Relaxed structures: P4/nmm PbClF(001) on Imma MgB7(010)

6 cells of PbClF(001) on 2 of MgB7(010), with [100] along [001]; the film is strained by −1.0% and −2.9% in the plane and +2.8% along its normal. The learned potential PET-MAD placed the film on the substrate, for up to three pairs of terminations. DFT then relaxed up to 6 Å on each side of the interface, with the rest of the substrate held and the rest of the film rigid, and the same atoms of each slab alone.

The interface (224 B, 36 Cl, 36 F, 32 Mg and 36 Pb atoms), relaxed in r2SCAN+rVV10:
364
Lattice="0 8.0925 0 -11.909 0 0 0 0 57.6" pbc="T T F"
Mg -7.411 1.989 7.214
Mg -1.456 1.989 7.214
Mg -5.974 5.217 7.685
Mg -0.02 5.217 7.685
B -5.965 7.854 8.127
B -0.011 7.854 8.127
B -8.909 4.261 8.198
B -2.955 4.261 8.198
B -11.88 3.065 8.44
B -5.925 3.065 8.44
B -8.952 0.984 8.585
B -2.997 0.984 8.585
B -11.883 1.389 8.886
B -5.928 1.389 8.886
B -8.94 2.672 8.888
B -2.985 2.672 8.888
B -7.411 0.346 8.982
B -1.456 0.346 8.982
B -10.451 0.353 8.978
B -4.497 0.353 8.978
B -10.388 3.699 8.983
B -7.455 3.698 9.014
B -4.434 3.699 8.983
B -1.501 3.698 9.014
B -9.858 5.392 9.176
B -7.998 5.39 9.187
B -3.904 5.392 9.176
B -2.043 5.39 9.187
B -10.96 6.776 9.2
B -6.895 6.773 9.207
B -5.006 6.776 9.2
B -0.94 6.773 9.207
B -10.977 1.325 10.471
B -6.882 1.327 10.483
B -5.022 1.325 10.471
B -0.928 1.327 10.483
B -9.859 2.719 10.483
B -7.999 2.719 10.502
B -3.904 2.719 10.483
B -2.045 2.719 10.502
B -10.394 4.409 10.646
B -4.439 4.409 10.646
B -10.438 7.732 10.647
B -4.483 7.732 10.647
B -7.463 4.406 10.661
B -1.508 4.406 10.661
B -8.93 5.47 10.698
B -2.976 5.47 10.698
B -5.954 6.676 10.712
B 0.001 6.676 10.712
B -7.427 7.734 10.653
B -1.473 7.734 10.653
B -11.907 4.97 11.332
B -5.953 4.97 11.332
B -8.931 7.168 11.336
B -2.977 7.168 11.336
B -11.908 0.204 11.548
B -5.953 0.204 11.548
B -8.932 3.841 11.549
B -2.978 3.841 11.549
Mg -8.932 1.097 12.415
Mg -2.977 1.097 12.415
Mg -5.955 2.95 12.415
Mg 0 2.95 12.415
Mg -10.42 6.069 12.415
Mg -7.443 6.069 12.415
Mg -4.466 6.069 12.415
Mg -1.489 6.069 12.415
B -5.955 0.198 13.286
B 0 0.198 13.286
B -8.932 3.848 13.286
B -2.977 3.848 13.286
B -5.955 4.98 13.542
B 0 4.98 13.542
B -8.932 7.159 13.542
B -2.977 7.159 13.542
B -10.403 4.408 14.204
B -7.461 4.408 14.204
B -4.448 4.408 14.204
B -1.506 4.408 14.204
B -8.932 5.473 14.158
B -2.977 5.473 14.158
B -5.955 6.666 14.158
B 0 6.666 14.158
B -10.438 7.731 14.204
B -7.426 7.731 14.204
B -4.483 7.731 14.204
B -1.471 7.731 14.204
B -10.982 1.322 14.352
B -6.881 1.322 14.352
B -5.027 1.322 14.352
B -0.927 1.322 14.352
B -9.859 2.724 14.352
B -8.005 2.724 14.352
B -3.904 2.724 14.352
B -2.05 2.724 14.352
B -9.859 5.368 15.685
B -8.005 5.368 15.685
B -3.904 5.368 15.685
B -2.05 5.368 15.685
B -10.982 6.771 15.685
B -6.881 6.771 15.685
B -5.027 6.771 15.685
B -0.927 6.771 15.685
B -10.438 0.361 15.833
B -7.426 0.361 15.833
B -4.483 0.361 15.833
B -1.471 0.361 15.833
B -10.403 3.685 15.833
B -7.461 3.685 15.833
B -4.448 3.685 15.833
B -1.506 3.685 15.833
B -5.955 1.427 15.879
B 0 1.427 15.879
B -8.932 2.619 15.879
B -2.977 2.619 15.879
B -8.932 0.934 16.495
B -2.977 0.934 16.495
B -5.955 3.113 16.495
B 0 3.113 16.495
B -8.932 4.244 16.751
B -2.977 4.244 16.751
B -5.955 7.894 16.751
B 0 7.894 16.751
Mg -10.42 2.023 17.623
Mg -7.443 2.023 17.623
Mg -4.466 2.023 17.623
Mg -1.489 2.023 17.623
Mg -5.955 5.143 17.623
Mg 0 5.143 17.623
Mg -8.932 6.996 17.623
Mg -2.977 6.996 17.623
B -8.932 4.244 18.494
B -2.977 4.244 18.494
B -5.955 7.894 18.494
B 0 7.894 18.494
B -8.932 0.934 18.75
B -2.977 0.934 18.75
B -5.955 3.113 18.75
B 0 3.113 18.75
B -10.438 0.361 19.412
B -7.426 0.361 19.412
B -4.484 0.361 19.412
B -1.471 0.361 19.412
B -5.955 1.427 19.366
B 0 1.427 19.366
B -8.932 2.619 19.366
B -2.977 2.619 19.366
B -10.403 3.685 19.412
B -7.461 3.685 19.412
B -4.448 3.685 19.412
B -1.506 3.685 19.412
B -9.859 5.368 19.56
B -8.005 5.368 19.56
B -3.904 5.368 19.56
B -2.05 5.368 19.56
B -10.982 6.771 19.56
B -6.881 6.771 19.56
B -5.027 6.771 19.56
B -0.927 6.771 19.56
B -10.982 1.322 20.893
B -6.881 1.322 20.893
B -5.027 1.322 20.893
B -0.927 1.322 20.893
B -9.859 2.724 20.893
B -8.005 2.724 20.893
B -3.904 2.724 20.893
B -2.05 2.724 20.893
B -10.403 4.408 21.041
B -7.461 4.408 21.041
B -4.448 4.408 21.041
B -1.506 4.408 21.041
B -10.438 7.731 21.041
B -7.426 7.731 21.041
B -4.483 7.731 21.041
B -1.471 7.731 21.041
B -8.932 5.473 21.087
B -2.977 5.473 21.087
B -5.955 6.666 21.087
B 0 6.666 21.087
B -5.955 4.98 21.703
B 0 4.98 21.703
B -8.932 7.159 21.703
B -2.977 7.159 21.703
B -5.955 0.198 21.959
B 0 0.198 21.959
B -8.932 3.848 21.959
B -2.977 3.848 21.959
Mg -8.932 1.097 22.831
Mg -2.977 1.097 22.831
Mg -5.955 2.95 22.831
Mg 0 2.95 22.831
Mg -10.42 6.069 22.831
Mg -7.443 6.069 22.831
Mg -4.466 6.069 22.831
Mg -1.489 6.069 22.831
B -11.897 0.216 23.727
B -5.95 0.216 23.715
B -8.925 3.825 23.706
B -2.974 3.834 23.703
B -5.948 4.975 23.947
B -11.9 4.977 23.952
B -8.922 7.159 23.954
B -2.966 7.165 23.954
B -10.39 4.4 24.618
B -7.452 4.398 24.617
B -4.44 4.406 24.612
B -1.5 4.405 24.605
B -8.919 5.454 24.551
B -2.966 5.468 24.555
B -11.898 6.67 24.579
B -5.942 6.669 24.56
B -10.423 7.731 24.625
B -7.413 7.728 24.633
B -4.476 7.733 24.608
B -1.459 7.732 24.65
B -10.965 1.324 24.815
B -6.869 1.319 24.817
B -5.019 1.323 24.801
B -0.911 1.322 24.819
B -9.842 2.715 24.807
B -7.99 2.713 24.801
B -3.899 2.723 24.79
B -2.035 2.72 24.778
B -9.837 5.356 26.065
B -7.977 5.35 26.061
B -3.885 5.379 26.067
B -2.025 5.375 26.066
B -10.941 6.747 26.074
B -6.88 6.741 26.07
B -0.925 6.749 26.104
B -4.985 6.754 26.059
B -4.445 0.361 26.243
B -1.498 3.672 26.23
B -7.407 0.349 26.29
B -10.402 0.353 26.265
B -1.47 0.364 26.319
B -8.88 2.615 26.347
B -2.941 2.596 26.318
B -10.354 3.694 26.268
B -7.454 3.674 26.267
B -4.409 3.688 26.258
B -11.906 1.367 26.39
B -5.943 1.358 26.387
B -11.906 3.062 26.647
B -5.947 3.042 26.665
B -2.954 0.997 26.913
B -8.875 0.978 26.952
B -2.941 4.234 27.042
B -5.92 7.832 27.051
B -11.868 7.852 27.077
B -8.902 4.25 27.162
Mg -8.916 6.912 27.638
Mg -2.995 7.088 27.82
Mg -10.382 2.135 28.099
Mg -4.361 2.071 28.195
Cl -3.018 4.382 28.94
Cl -5.762 7.539 28.941
Cl -11.57 7.715 28.987
Cl -11.797 3.583 29.378
Cl -6.109 3.113 29.569
Pb -8.9 4.365 29.688
Pb -8.342 1.117 29.955
Cl -2.583 7.322 30.308
Pb -4.474 1.385 31.613
Pb -0.555 1.461 31.577
Pb -4.54 5.48 31.614
Pb -0.463 5.554 31.602
F -10.566 1.463 32.811
F -4.34 3.444 32.785
F -0.585 3.485 32.778
F -2.497 5.453 32.898
F -4.427 7.473 32.882
F -0.531 7.551 32.877
F -6.262 1.451 32.977
F -2.485 1.456 32.951
F -8.371 3.448 33.049
F -10.539 5.514 32.978
F -6.309 5.486 33.014
F -8.397 7.553 33.04
Pb -10.239 3.477 34.297
Pb -10.246 7.543 34.333
Pb -6.546 3.463 34.388
Pb -6.565 7.519 34.391
Pb -2.452 3.496 34.694
Pb -2.449 7.526 34.718
Cl -8.411 1.453 35.574
Cl -4.441 1.453 35.574
Cl -0.472 1.453 35.574
Cl -8.411 5.5 35.574
Cl -4.441 5.5 35.574
Cl -0.472 5.5 35.574
Cl -10.398 3.474 37.755
Cl -6.429 3.474 37.755
Cl -2.459 3.474 37.755
Cl -10.398 7.52 37.755
Cl -6.429 7.52 37.755
Cl -2.459 7.52 37.755
Pb -8.413 1.451 38.843
Pb -4.443 1.451 38.843
Pb -0.474 1.451 38.843
Pb -8.413 5.498 38.843
Pb -4.443 5.498 38.843
Pb -0.474 5.498 38.843
F -10.399 1.452 40.366
F -6.429 1.452 40.366
F -2.459 1.452 40.366
F -8.411 3.475 40.357
F -4.441 3.475 40.357
F -0.471 3.475 40.357
F -10.399 5.498 40.366
F -6.429 5.498 40.366
F -2.459 5.498 40.366
F -8.411 7.521 40.357
F -4.441 7.521 40.357
F -0.471 7.521 40.357
Pb -10.396 3.476 41.88
Pb -6.426 3.476 41.88
Pb -2.456 3.476 41.88
Pb -10.396 7.522 41.88
Pb -6.426 7.522 41.88
Pb -2.456 7.522 41.88
Cl -8.411 1.453 42.969
Cl -4.441 1.453 42.969
Cl -0.472 1.453 42.969
Cl -8.411 5.5 42.969
Cl -4.441 5.5 42.969
Cl -0.472 5.5 42.969
Cl -10.398 3.474 45.151
Cl -6.429 3.474 45.151
Cl -2.459 3.474 45.151
Cl -10.398 7.52 45.151
Cl -6.429 7.52 45.151
Cl -2.459 7.52 45.151
Pb -8.412 1.453 46.255
Pb -4.443 1.453 46.255
Pb -0.473 1.453 46.255
Pb -8.412 5.499 46.255
Pb -4.443 5.499 46.255
Pb -0.473 5.499 46.255
F -10.396 1.455 47.789
F -6.426 1.455 47.789
F -2.456 1.455 47.789
F -8.411 3.476 47.765
F -4.441 3.476 47.765
F -0.472 3.476 47.765
F -10.396 5.501 47.789
F -6.426 5.501 47.789
F -2.456 5.501 47.789
F -8.411 7.523 47.765
F -4.441 7.523 47.765
F -0.472 7.523 47.765
Pb -10.4 3.469 49.307
Pb -6.43 3.469 49.307
Pb -2.46 3.469 49.307
Pb -10.4 7.516 49.307
Pb -6.43 7.516 49.307
Pb -2.46 7.516 49.307
Cl -8.409 1.454 50.445
Cl -4.439 1.454 50.445
Cl -0.47 1.454 50.445
Cl -8.409 5.5 50.445
Cl -4.439 5.5 50.445
Cl -0.47 5.5 50.445

The strained slab of P4/nmm PbClF(001) alone (36 Cl, 36 F and 36 Pb atoms), relaxed in r2SCAN+rVV10:
108
Lattice="0 8.0925 0 -11.909 0 0 0 0 33.6" pbc="T T F"
Cl -9.97 3.689 6.755
Cl -5.998 3.69 6.755
Cl -2.029 3.688 6.754
Cl -9.969 7.737 6.755
Cl -5.999 7.736 6.756
Cl -2.029 7.738 6.754
Pb -7.985 1.665 7.884
Pb -4.018 1.665 7.885
Pb -0.046 1.665 7.886
Pb -7.985 5.709 7.883
Pb -4.015 5.711 7.884
Pb -0.046 5.711 7.884
F -9.969 1.668 9.404
F -6.001 1.667 9.405
F -2.032 1.668 9.402
F -7.985 3.69 9.395
F -4.017 3.691 9.393
F -0.045 3.691 9.393
F -9.968 5.711 9.403
F -6 5.711 9.404
F -2.03 5.712 9.403
F -7.983 7.736 9.391
F -4.016 7.737 9.392
F -0.045 7.737 9.392
Pb -9.97 3.69 10.915
Pb -6.001 3.69 10.915
Pb -2.031 3.69 10.914
Pb -9.97 7.736 10.913
Pb -6 7.736 10.914
Pb -2.03 7.736 10.913
Cl -7.986 1.666 12.01
Cl -4.016 1.666 12.01
Cl -0.047 1.666 12.01
Cl -7.986 5.712 12.01
Cl -4.016 5.712 12.01
Cl -0.047 5.712 12.01
Cl -9.973 3.687 14.191
Cl -6.004 3.687 14.191
Cl -2.034 3.687 14.191
Cl -9.973 7.733 14.191
Cl -6.004 7.733 14.191
Cl -2.034 7.733 14.191
Pb -7.988 1.664 15.279
Pb -4.019 1.664 15.279
Pb -0.049 1.664 15.279
Pb -7.988 5.71 15.279
Pb -4.019 5.71 15.279
Pb -0.049 5.71 15.279
F -9.974 1.665 16.803
F -6.004 1.665 16.803
F -2.034 1.665 16.803
F -7.986 3.688 16.793
F -4.016 3.688 16.793
F -0.046 3.688 16.793
F -9.974 5.711 16.803
F -6.004 5.711 16.803
F -2.034 5.711 16.803
F -7.986 7.734 16.793
F -4.016 7.734 16.793
F -0.046 7.734 16.793
Pb -9.971 3.689 18.316
Pb -6.001 3.689 18.316
Pb -2.031 3.689 18.316
Pb -9.971 7.735 18.316
Pb -6.001 7.735 18.316
Pb -2.031 7.735 18.316
Cl -7.986 1.666 19.405
Cl -4.016 1.666 19.405
Cl -0.047 1.666 19.405
Cl -7.986 5.712 19.405
Cl -4.016 5.712 19.405
Cl -0.047 5.712 19.405
Cl -9.973 3.687 21.587
Cl -6.004 3.687 21.587
Cl -2.034 3.687 21.587
Cl -9.973 7.733 21.587
Cl -6.004 7.733 21.587
Cl -2.034 7.733 21.587
Pb -7.987 1.665 22.691
Pb -4.018 1.665 22.691
Pb -0.048 1.665 22.691
Pb -7.987 5.712 22.691
Pb -4.018 5.712 22.691
Pb -0.048 5.712 22.691
F -9.971 1.667 24.225
F -6.001 1.667 24.225
F -2.032 1.667 24.225
F -7.986 3.689 24.201
F -4.017 3.689 24.201
F -0.047 3.689 24.201
F -9.971 5.714 24.225
F -6.001 5.714 24.225
F -2.032 5.714 24.225
F -7.986 7.735 24.201
F -4.017 7.735 24.201
F -0.047 7.735 24.201
Pb -9.975 3.682 25.744
Pb -6.005 3.682 25.744
Pb -2.036 3.682 25.744
Pb -9.975 7.728 25.744
Pb -6.005 7.728 25.744
Pb -2.036 7.728 25.744
Cl -7.984 1.667 26.881
Cl -4.014 1.667 26.881
Cl -0.045 1.667 26.881
Cl -7.984 5.713 26.881
Cl -4.014 5.713 26.881
Cl -0.045 5.713 26.881
